Relaxed structures from a DFT study of an O vacancy near the interface of amorphous HfO2 on amorphous InGaZn4O7

They can include metastable forms and reference structures, such as a clean host or a free molecule. Learned potentials proposed many of the starting structures, and made any amorphous part.

A reaction's end (Ga11H2Hf40In11O156Zn44), relaxed in r2SCAN:
264
Lattice="11 0 0 0 11 0 0 0 26.5684" pbc="T T T"
O 4.395 8.627 0.15
O 10.953 7.123 0.557
O 2.958 6.49 0.663
In 1.448 2.532 0.84
O 6.781 8.979 0.911
O 9.72 9.504 0.867
Zn 0.162 10.789 1.048
Zn 7.342 7.122 1.111
O 6.181 5.563 1.311
Zn 5.915 1.808 1.411
Zn 2.86 8.376 1.443
O 1.297 4.494 1.48
O 1.862 9.971 1.505
O 5.181 10.996 1.505
In 7.996 10.525 1.575
O 10.855 1.58 2.022
Zn 4.434 6.033 1.961
Zn 3.335 0.085 2.115
Zn 10.175 7.941 2.172
O 7.801 1.455 2.309
O 2.624 1.875 2.46
Zn 5.537 9.173 2.494
O 5.407 3.257 2.562
O 8.906 4.138 2.68
Zn 6.93 4.382 2.689
Ga 9.301 2.373 2.77
O 8.431 7.276 2.785
O 4.252 7.819 2.876
Zn 1.488 5.201 3.218
O 3.469 5.442 3.615
O 0.125 6.526 3.646
O 7.06 9.975 3.573
Zn 0.994 1.854 3.705
In 3.739 3.232 3.712
O 10.272 9.191 3.902
O 4.021 10.603 3.963
In 9.051 5.73 4.116
Zn 5.812 0.269 4.365
O 1.725 3.54 4.43
Zn 8.212 8.697 4.435
O 9.962 1.889 4.509
O 7.091 4.919 4.611
Ga 3.66 7.077 4.591
O 2.211 8.368 4.608
Zn 10.152 10.954 4.702
Ga 0.418 7.974 4.756
O 5.037 2.089 5.007
O 1.289 0.32 5.083
Ga 2.773 10.068 5.128
Zn 6.368 3.396 5.459
O 8.274 7.226 5.68
O 5.066 7.427 5.73
Zn 1.049 4.69 5.904
O 10.051 4.987 5.859
Zn 9.565 3.094 6.083
Zn 6.53 6.175 6.091
O 8.917 10.416 6.104
O 2.39 6.077 6.256
O 6.055 10.906 6.38
Ga 1.174 1.367 6.636
O 0.082 7.93 6.559
Zn 4.671 1.338 6.733
O 7.777 2.48 6.706
Zn 5.415 9.039 6.753
O 3.408 9.617 6.825
Ga 7.735 0.573 6.91
O 0.442 3.007 6.909
O 5.368 4.544 6.859
In 9.466 6.582 7.326
Zn 10.216 9.563 7.34
O 2.851 1.21 7.397
Zn 3.714 5.282 7.483
Zn 2.005 7.598 7.497
O 0.125 0.282 7.706
O 7.618 5.591 8.009
In 6.583 3.71 8.417
O 6.396 8.432 8.399
Ga 2.71 10.506 8.397
O 5.225 2.08 8.459
O 7.805 0.38 8.73
Zn 0.622 3.895 8.706
O 10.693 5.6 8.741
O 1.582 9.065 8.706
O 3.486 6.88 8.836
O 9.497 8.405 8.806
O 2.587 4.15 8.859
Zn 3.285 2.361 9.207
Zn 4.612 8.36 9.434
Zn 5.723 0.573 9.494
Ga 0.213 0.9 9.452
O 4.215 10.265 9.535
In 6.721 6.498 9.662
In 7.827 9.455 9.697
O 2.027 0.728 9.815
O 10.678 2.582 9.776
O 5.311 4.897 10.026
In 0.217 8.96 10.23
O 7.342 3.222 10.42
In 3.265 5.484 10.441
O 10.163 10.728 10.39
Zn 8.17 1.45 10.476
Ga 10.246 5.961 10.465
O 8.419 6.182 10.918
O 5.841 7.891 10.897
O 6.771 0.108 11.001
O 4.03 2.093 11.031
O 0.482 7.151 11.128
Zn 5.519 3.357 11.327
In 3.417 10.937 11.483
Zn 10.748 2.675 11.73
Zn 8.405 4.292 11.723
O 10.402 4.59 11.699
O 8.409 9.087 11.704
O 1.655 9.736 11.859
O 2.255 4.501 12.039
O 9.12 1.634 12.199
O 3.613 6.73 12.196
Zn 2.054 7.924 12.28
Zn 9.51 10.687 12.255
Zn 2.627 2.571 12.398
Zn 8.251 7.372 12.589
Ga 5.052 7.79 12.648
O 4.727 9.639 12.597
Zn 6.7 10.045 12.56
O 0.889 1.834 13.006
Zn 0.59 5.402 13.059
H 5.551 1.139 13.186
O 5.157 3.821 13.226
O 3.48 0.852 13.42
O 6.492 6.904 13.422
H 6.253 1.352 13.505
O 8.217 4.066 13.627
Zn 3.388 5.039 13.619
Zn 1.189 10.841 13.685
O 1.363 7.056 13.829
O 9.473 6.716 13.927
O 10.237 9.959 13.873
Ga 8.322 2.121 13.98
Zn 6.488 4.973 14.012
O 7.082 9.496 14.338
O 2.8 3.151 14.421
Zn 10.755 8.103 14.355
Zn 4.129 10.196 14.542
Hf 4.564 2.285 14.688
O 10.982 4.418 14.652
O 4.507 8.09 14.716
O 2.238 9.577 14.828
Hf 0.844 2.595 15.029
Hf 9.264 5.241 15.339
Hf 8.719 10.241 15.346
O 9.782 1.973 15.36
O 3.095 5.674 15.445
O 1.168 0.729 15.548
Hf 2.57 7.632 15.481
Hf 6.463 7.784 15.542
O 7.212 5.865 15.635
O 4.843 0.653 15.897
O 5.005 3.702 16.07
O 8.455 8.339 16.126
O 0.647 7.926 16.2
O 8.166 3.822 16.333
O 7.658 0.526 16.48
O 10.254 9.996 16.59
O 1.728 3.241 16.802
Hf 1.329 10.222 16.862
O 5.365 6.586 17.049
O 5.885 9.113 17.001
Hf 3.3 4.556 17.14
O 9.786 6.027 17.152
O 2.904 8.763 17.209
Hf 8.802 2.125 17.252
Hf 6.578 4.726 17.42
Hf 10.075 8.026 17.472
Hf 5.893 0.079 17.622
O 1.941 0.65 18.095
O 10.252 3.514 18.152
Hf 4.466 7.936 18.214
O 10.182 1.015 18.317
O 2.922 6.205 18.276
O 7.244 2.858 18.365
Hf 0.912 2.26 18.539
O 4.846 4.265 18.506
O 0.288 9.387 18.664
O 7.65 5.812 18.78
O 8.725 8.656 18.918
O 4.745 9.91 18.927
O 7.496 0.266 18.972
O 5.084 1.491 19.183
O 2.312 3.783 19.198
Hf 9.549 5.119 19.208
O 0.277 6.843 19.344
Hf 9.363 10.589 19.564
O 5.628 7.431 19.843
Hf 4.185 3.22 20.095
Hf 1.842 5.666 20.07
Hf 7.2 1.984 20.302
Hf 7.651 7.687 20.31
O 8.626 3.654 20.425
Hf 1.058 8.754 20.376
O 0.633 1.992 20.549
Hf 4.347 10.967 20.53
O 2.77 7.561 20.571
O 2.39 10.29 20.558
O 8.977 1.121 20.828
O 10.941 4.67 20.756
O 8.982 6.411 20.95
O 5.892 3.401 21.114
O 10.877 10.336 21.063
O 3.324 1.653 21.179
O 3.564 4.992 21.183
O 8.347 9.514 21.289
O 6.153 0.509 21.41
Hf 10.002 2.734 21.575
Hf 4.679 7.381 21.674
Hf 1.579 0.691 21.846
O 4.698 9.444 21.879
O 10.95 7.988 22.079
O 6.698 7.989 22.173
O 1.41 5.957 22.314
Hf 10.227 5.885 22.468
O 5.735 5.877 22.64
O 7.853 2.518 22.685
Hf 6.57 10.048 22.72
Hf 9.869 9.867 22.848
O 10.835 1.141 22.957
O 1.745 3.277 22.975
Hf 6.552 4.065 22.969
O 1.66 9.72 23.015
Hf 2.969 4.698 23.144
O 10.302 3.931 23.215
O 8.274 5.484 23.439
O 3.558 7.291 23.364
Hf 1.525 7.714 23.481
O 4.631 3.484 23.631
O 8.269 10.881 23.563
O 2.353 1.004 23.788
O 8.825 8.267 23.793
Hf 7.104 7.072 24.096
O 5.719 0.585 24.226
Hf 0.545 2.47 24.482
O 10.954 6.71 24.493
O 6.029 8.879 24.509
Hf 7.762 1.514 24.652
O 10.785 9.661 24.73
Hf 4.057 1.893 24.85
Zn 9.143 4.143 24.909
O 2.465 5.687 24.868
O 7.186 3.585 24.976
Hf 1.84 10.435 25.007
O 9.546 2.095 25.115
O 5.591 6.114 25.255
O 2.145 8.416 25.302
Hf 3.916 7.178 25.475
O 2.4 2.912 25.593
Hf 9.843 8.096 25.645
O 3.66 0.032 25.768
O 10.992 4.101 25.757
O 8.184 6.995 25.915
O 0.814 0.881 26.053
Hf 5.56 10.191 26.057
O 7.284 0.396 26.314
Zn 5.908 4.407 26.264
O 5.114 2.608 26.369
Hf 1.095 5.653 26.406

A reaction's end (Ga11H2Hf40In11O156Zn44), relaxed in r2SCAN:
264
Lattice="11 0 0 0 11 0 0 0 26.5684" pbc="T T T"
O 4.4 8.625 0.14
O 2.966 6.48 0.646
O 10.957 7.122 0.555
In 1.455 2.526 0.848
O 6.781 8.972 0.907
O 9.716 9.5 0.869
Zn 0.152 10.791 1.043
Zn 7.341 7.108 1.107
O 6.172 5.551 1.313
Zn 5.896 1.8 1.43
Zn 2.86 8.371 1.436
O 1.867 9.975 1.448
O 1.292 4.491 1.473
O 5.169 10.983 1.521
In 7.988 10.517 1.585
O 10.845 1.577 2.025
Zn 4.42 6.014 1.966
Zn 3.322 0.066 2.146
Zn 10.157 7.926 2.177
O 7.789 1.446 2.312
O 2.611 1.861 2.478
Zn 5.538 9.14 2.489
O 5.38 3.246 2.58
O 8.885 4.128 2.683
Zn 6.909 4.367 2.698
Ga 9.287 2.365 2.78
O 8.414 7.262 2.783
O 4.233 7.807 2.868
Zn 1.454 5.181 3.223
O 3.438 5.427 3.61
O 7.035 9.96 3.578
Zn 0.973 1.841 3.718
In 3.717 3.219 3.74
O 0.097 6.511 3.653
O 10.249 9.18 3.905
O 3.967 10.59 4.006
In 9.024 5.718 4.124
Zn 5.768 0.238 4.375
O 1.7 3.53 4.444
O 9.944 1.88 4.52
Zn 8.2 8.704 4.466
O 7.069 4.886 4.625
Ga 3.611 7.058 4.59
O 2.177 8.359 4.562
Zn 10.128 10.942 4.726
Ga 0.39 7.96 4.764
O 5.008 2.066 5.036
O 1.248 0.302 5.1
Ga 2.72 10.037 5.167
Zn 6.349 3.366 5.476
O 8.253 7.204 5.675
O 5.031 7.382 5.711
Zn 1.024 4.696 5.92
O 10.025 4.966 5.863
Zn 9.541 3.074 6.108
Zn 6.509 6.145 6.1
O 8.88 10.378 6.102
O 2.351 6.097 6.27
O 5.987 10.85 6.377
Ga 1.155 1.364 6.647
O 0.071 7.942 6.569
O 7.748 2.42 6.73
Zn 5.345 8.989 6.738
Zn 4.653 1.311 6.772
Ga 7.676 0.497 6.927
O 0.439 3.01 6.934
O 5.333 4.501 6.885
O 3.272 9.497 6.882
In 9.447 6.585 7.327
O 2.827 1.137 7.399
Zn 10.203 9.571 7.386
Zn 3.687 5.302 7.465
Zn 1.953 7.659 7.563
O 0.046 0.336 7.711
O 7.614 5.519 7.971
O 6.332 8.339 8.333
In 6.571 3.641 8.42
O 5.204 2.015 8.521
Ga 2.627 10.465 8.456
O 7.678 0.267 8.737
Zn 0.618 3.906 8.728
O 10.679 5.598 8.727
O 3.47 6.904 8.835
O 9.402 8.405 8.768
O 1.398 9.115 8.819
O 2.586 4.148 8.874
Zn 3.284 2.356 9.217
Ga 0.188 0.961 9.448
Zn 4.62 8.36 9.437
Zn 5.746 0.498 9.573
In 6.713 6.456 9.597
O 4.163 10.252 9.577
O 1.993 0.779 9.822
O 10.626 2.634 9.817
In 7.713 9.333 9.794
O 5.336 4.877 10.034
O 7.354 3.107 10.423
In 3.276 5.502 10.433
In 10.94 9 10.373
O 10.045 10.964 10.444
Zn 8.227 1.331 10.483
Ga 10.267 5.956 10.46
O 6.042 8.001 10.839
O 8.412 6.154 10.867
O 3.985 2.107 11.07
O 0.532 7.131 11.075
O 6.883 10.933 11.068
Zn 5.529 3.305 11.341
O 8.95 8.9 11.515
In 3.291 10.976 11.503
Zn 8.383 4.303 11.629
O 10.399 4.588 11.711
Zn 10.612 2.646 11.775
O 1.536 9.779 11.897
O 2.279 4.59 12.063
O 3.708 6.871 12.057
Zn 2.081 7.954 12.165
Zn 9.367 10.662 12.318
Zn 2.585 2.638 12.392
O 8.929 1.621 12.455
Ga 5.154 7.92 12.544
Zn 8.297 7.417 12.553
O 4.639 9.694 12.564
Zn 6.3 10.75 12.915
O 0.849 1.888 12.992
Zn 0.577 5.465 13.049
H 5.787 1.284 13.179
O 5.169 3.911 13.188
O 6.531 7.01 13.394
O 3.359 0.835 13.475
O 8.242 4.246 13.559
Zn 3.442 5.043 13.615
Zn 1.158 10.907 13.709
O 1.436 7.115 13.774
O 9.55 6.785 13.899
O 10.235 10.018 13.911
Zn 6.474 5.069 13.964
Ga 8.382 2.456 14.087
O 7.177 9.595 14.224
Zn 10.842 8.168 14.322
O 2.844 3.16 14.39
H 6.944 2.139 14.637
Hf 4.662 2.23 14.594
Zn 4.037 10.221 14.561
O 10.958 4.438 14.66
O 4.52 8.189 14.728
O 2.159 9.627 14.898
Hf 0.912 2.658 15.007
O 9.725 1.936 15.284
Hf 9.293 5.374 15.349
O 3.14 5.709 15.413
Hf 8.771 10.174 15.396
Hf 2.586 7.656 15.464
Hf 6.468 7.829 15.51
O 1.113 0.81 15.61
O 7.226 5.902 15.595
O 4.857 0.666 15.89
O 5.035 3.708 16.021
O 8.475 8.309 16.123
O 0.669 7.816 16.188
O 8.242 3.853 16.277
O 7.698 0.519 16.441
O 10.327 9.938 16.611
O 1.755 3.3 16.792
Hf 1.374 10.278 16.898
O 5.389 6.623 17.003
O 5.933 9.148 16.981
Hf 3.35 4.57 17.088
Hf 8.828 2.134 17.235
O 9.8 6.031 17.197
O 2.926 8.791 17.207
Hf 6.596 4.724 17.361
Hf 10.179 8.01 17.528
Hf 5.926 0.104 17.599
O 2.018 0.707 18.11
O 10.262 3.508 18.136
Hf 4.493 7.955 18.193
O 10.225 1.01 18.272
O 7.268 2.873 18.311
O 2.966 6.219 18.256
Hf 0.944 2.295 18.527
O 4.878 4.279 18.473
O 0.364 9.42 18.679
O 7.641 5.797 18.75
O 7.54 0.299 18.938
O 8.769 8.679 18.911
O 4.774 9.938 18.905
O 5.129 1.516 19.177
O 2.332 3.805 19.194
Hf 9.525 5.107 19.201
O 0.314 6.899 19.318
Hf 9.399 10.61 19.555
O 5.653 7.462 19.829
Hf 1.869 5.692 20.039
Hf 4.208 3.245 20.071
Hf 7.211 1.996 20.28
Hf 7.672 7.725 20.301
O 8.629 3.652 20.404
Hf 1.097 8.779 20.402
O 0.646 2.011 20.534
Hf 4.373 10.99 20.514
O 2.8 7.579 20.559
O 2.419 10.318 20.568
O 10.945 4.696 20.73
O 8.993 1.138 20.809
O 8.99 6.425 20.921
O 5.911 3.419 21.098
O 10.896 10.358 21.065
O 3.348 1.679 21.162
O 3.582 5.013 21.164
O 8.367 9.532 21.277
O 6.181 0.523 21.395
Hf 10.015 2.745 21.57
Hf 4.7 7.397 21.664
Hf 1.601 0.723 21.843
O 4.72 9.463 21.863
O 10.958 7.997 22.076
O 6.718 8.006 22.166
O 1.424 5.969 22.293
Hf 10.238 5.901 22.448
O 5.749 5.891 22.63
O 7.871 2.534 22.677
Hf 6.583 10.066 22.719
O 10.848 1.164 22.945
Hf 9.889 9.879 22.852
O 1.76 3.278 22.965
Hf 6.563 4.075 22.959
O 1.661 9.724 23.011
Hf 2.978 4.707 23.123
O 10.318 3.95 23.198
O 8.287 5.499 23.42
O 3.574 7.307 23.353
Hf 1.536 7.715 23.482
O 4.64 3.495 23.624
O 8.287 10.899 23.555
O 2.364 1.008 23.788
O 8.835 8.283 23.792
Hf 7.116 7.084 24.09
O 5.734 0.595 24.212
Hf 0.556 2.481 24.483
O 10.961 6.719 24.485
O 6.04 8.891 24.503
Hf 7.768 1.522 24.655
O 10.793 9.674 24.737
Hf 4.067 1.903 24.848
O 2.465 5.697 24.844
Zn 9.154 4.155 24.89
O 7.197 3.596 24.966
Hf 1.851 10.439 25.014
O 9.556 2.106 25.104
O 5.605 6.119 25.247
O 2.154 8.419 25.298
Hf 3.926 7.177 25.466
O 2.411 2.917 25.599
Hf 9.85 8.103 25.646
O -0.001 4.112 25.739
O 3.676 0.039 25.759
O 8.191 6.999 25.91
O 0.818 0.892 26.05
Hf 5.566 10.191 26.059
O 7.291 0.391 26.312
Zn 5.921 4.409 26.259
O 5.134 2.604 26.367
Hf 1.102 5.656 26.4

A reaction's end (Ga11H2Hf40In11O156Zn44), relaxed in r2SCAN:
264
Lattice="11 0 0 0 11 0 0 0 26.5684" pbc="T T T"
O 4.379 8.61 0.15
O 10.944 7.107 0.555
O 2.942 6.472 0.675
In 1.47 2.5 0.848
O 6.772 8.962 0.913
O 9.716 9.488 0.874
Zn 7.343 7.102 1.118
Zn 0.158 10.771 1.059
O 6.179 5.541 1.319
Zn 5.909 1.786 1.421
O 1.283 4.462 1.48
Zn 2.858 8.357 1.468
O 1.858 9.953 1.511
O 5.171 10.973 1.525
In 7.991 10.504 1.583
O 10.862 1.562 2.028
Zn 4.431 6.012 1.968
Zn 3.329 0.052 2.154
Zn 10.172 7.923 2.178
O 7.805 1.433 2.32
O 2.635 1.854 2.474
Zn 5.543 9.136 2.507
O 5.414 3.232 2.58
O 8.909 4.118 2.681
Zn 6.935 4.362 2.698
Ga 9.306 2.353 2.778
O 8.432 7.251 2.785
O 4.25 7.792 2.881
Zn 1.484 5.169 3.219
O 3.464 5.411 3.612
O 7.059 9.947 3.574
Zn 0.997 1.839 3.713
In 3.749 3.207 3.734
O 0.128 6.502 3.65
O 10.277 9.168 3.902
O 4.011 10.574 4.003
In 9.058 5.707 4.122
Zn 5.809 0.242 4.364
O 1.734 3.52 4.442
O 9.976 1.874 4.516
Zn 8.224 8.686 4.451
O 7.102 4.884 4.624
Ga 3.641 7.037 4.605
O 2.21 8.345 4.577
Zn 10.169 10.935 4.707
Ga 0.421 7.952 4.762
O 5.048 2.058 5.026
O 1.293 0.294 5.081
Ga 2.761 10.026 5.162
Zn 6.382 3.362 5.469
O 8.295 7.196 5.67
O 5.07 7.375 5.714
Zn 1.069 4.689 5.915
O 10.069 4.96 5.862
Zn 9.588 3.067 6.101
Zn 6.549 6.142 6.105
O 8.919 10.389 6.086
O 2.405 6.088 6.267
O 6.037 10.842 6.368
Ga 1.21 1.349 6.631
O 0.113 7.935 6.569
O 7.792 2.423 6.72
Zn 5.396 8.983 6.735
Zn 4.703 1.294 6.76
Ga 7.717 0.504 6.915
O 0.486 2.993 6.92
O 5.372 4.497 6.882
O 3.329 9.496 6.875
In 9.486 6.572 7.325
O 2.881 1.136 7.388
Zn 10.215 9.567 7.353
Zn 3.735 5.298 7.484
Zn 2.024 7.661 7.533
O 0.141 0.288 7.696
O 7.644 5.531 7.973
O 6.378 8.336 8.337
In 6.619 3.648 8.408
O 5.266 2.011 8.492
Ga 2.701 10.458 8.459
O 7.752 0.27 8.725
Zn 0.679 3.887 8.71
O 10.7 5.559 8.733
O 9.423 8.378 8.729
O 3.532 6.895 8.84
O 1.512 9.071 8.832
O 2.637 4.159 8.891
Zn 3.346 2.362 9.182
Ga 0.281 0.916 9.436
Zn 4.668 8.359 9.438
Zn 5.793 0.54 9.609
In 6.759 6.452 9.622
O 4.239 10.253 9.581
O 2.086 0.771 9.819
O 10.735 2.593 9.807
In 7.732 9.341 9.789
O 5.368 4.894 10.061
In 10.976 8.905 10.271
O 10.164 10.832 10.35
Zn 8.311 1.353 10.375
O 7.397 3.118 10.387
In 3.32 5.53 10.458
Ga 10.297 5.895 10.469
O 8.448 6.087 10.89
O 6.076 8.008 10.853
O 4.09 2.114 11.015
O 0.574 7.089 11.063
O 6.946 10.977 11.076
Zn 5.604 3.336 11.345
In 3.388 -0.001 11.516
O 8.974 8.841 11.477
Zn 8.442 4.234 11.68
O 10.443 4.548 11.74
Zn 10.81 2.629 11.771
O 1.649 9.818 11.928
O 2.338 4.616 12.103
O 3.747 6.926 12.101
O 9.161 1.587 12.188
Zn 2.09 7.971 12.162
Zn 9.443 10.61 12.202
Zn 2.762 2.687 12.374
Zn 8.305 7.385 12.531
Ga 5.199 8.011 12.58
O 4.804 9.823 12.608
O 1.064 1.835 12.983
Zn 6.469 10.977 12.995
Zn 0.543 5.486 13.085
O 5.18 3.912 13.209
O 3.802 1.024 13.429
O 6.556 7.021 13.397
O 8.113 3.954 13.571
Zn 3.475 5.163 13.647
Ga 8.037 2.027 13.675
Zn 1.054 10.867 13.668
O 1.39 7.149 13.764
Zn 6.513 5.092 13.929
O 9.549 6.644 13.858
O 10.221 9.977 13.856
Zn 10.723 8.124 14.319
O 7.146 9.577 14.286
O 2.921 3.234 14.429
O 10.924 4.297 14.643
Zn 4.14 10.298 14.583
Hf 4.713 2.335 14.706
O 4.526 8.216 14.692
O 2.228 9.796 14.88
Hf 1.09 2.707 14.994
O 9.19 1.549 15.133
Hf 8.738 10.344 15.344
Hf 9.264 5.258 15.352
Hf 2.584 7.762 15.398
O 3.074 5.795 15.463
Hf 6.511 7.864 15.519
O 0.901 0.877 15.603
H 6.671 1.89 15.568
H 6.671 2.648 15.626
O 7.235 5.9 15.589
O 4.809 0.723 15.98
O 5 3.862 16.079
O 0.643 7.993 16.131
O 8.472 8.34 16.099
O 8.205 3.853 16.342
O 7.562 0.399 16.613
O 10.226 10.017 16.619
O 1.813 3.316 16.813
Hf 1.287 10.287 16.85
O 5.382 6.582 17.039
O 5.851 9.111 17.006
O 9.828 6.043 17.111
Hf 8.741 2.087 17.189
Hf 3.342 4.666 17.167
O 2.894 8.776 17.177
Hf 6.569 4.769 17.408
Hf 10.088 8.047 17.453
Hf 5.839 0.063 17.696
O 1.924 0.7 18.071
O 10.252 3.519 18.056
Hf 4.454 7.933 18.198
O 10.113 1.04 18.307
O 7.204 2.785 18.304
O 2.968 6.26 18.371
Hf 0.889 2.304 18.525
O 4.869 4.287 18.537
O 0.331 9.384 18.632
O 7.676 5.824 18.75
O 8.747 8.646 18.923
O 4.699 9.879 18.978
O 7.423 0.207 19.073
O 5.052 1.485 19.22
O 2.295 3.811 19.222
Hf 9.563 5.111 19.185
O 0.264 6.827 19.329
Hf 9.324 10.596 19.569
O 5.614 7.421 19.844
Hf 4.166 3.23 20.108
Hf 1.815 5.672 20.122
Hf 7.177 1.968 20.301
O 8.628 3.622 20.349
Hf 7.644 7.685 20.31
Hf 1.041 8.771 20.377
O 0.599 1.993 20.523
O 2.365 10.313 20.568
Hf 4.326 10.966 20.574
O 10.919 4.663 20.746
O 2.709 7.568 20.679
O 8.949 1.111 20.847
O 8.953 6.388 20.95
O 5.885 3.401 21.115
O 10.845 10.334 21.051
O 3.303 1.666 21.197
O 3.557 4.993 21.215
O 8.329 9.502 21.296
O 6.125 0.523 21.457
Hf 9.97 2.735 21.574
Hf 4.671 7.362 21.683
Hf 1.553 0.716 21.848
O 4.682 9.431 21.903
O 10.934 7.971 22.063
O 6.685 7.977 22.175
O 1.381 5.915 22.333
Hf 10.194 5.89 22.487
O 7.861 2.537 22.676
O 5.737 5.868 22.652
Hf 6.566 10.033 22.726
Hf 9.866 9.855 22.853
O 10.812 1.142 22.953
O 1.714 3.235 22.958
Hf 6.528 4.052 22.98
O 1.603 9.717 23.007
O 10.283 3.93 23.21
Hf 2.935 4.659 23.163
O 3.557 7.263 23.379
O 8.262 5.474 23.457
Hf 1.53 7.702 23.453
O 4.609 3.464 23.634
O 8.262 10.874 23.566
O 2.348 0.98 23.789
O 8.823 8.25 23.786
Hf 7.09 7.066 24.106
O 5.71 0.582 24.246
Hf 0.519 2.461 24.492
O 10.951 6.716 24.48
O 6.038 8.881 24.517
Hf 7.747 1.497 24.662
O 10.757 9.673 24.747
Hf 4.048 1.869 24.86
Zn 9.12 4.134 24.908
O 2.451 5.659 24.88
O 7.162 3.562 24.98
Hf 1.821 10.421 25.005
O 9.53 2.086 25.123
O 5.581 6.105 25.267
O 2.132 8.403 25.28
Hf 3.893 7.154 25.487
O 2.38 2.905 25.582
Hf 9.84 8.088 25.646
O 10.968 4.101 25.744
O 3.645 0.015 25.777
O 8.178 6.99 25.917
O 0.805 0.871 26.059
Hf 5.546 10.175 26.073
O 7.273 0.389 26.327
Zn 5.892 4.391 26.275
O 5.086 2.597 26.387
Hf 1.08 5.631 26.415
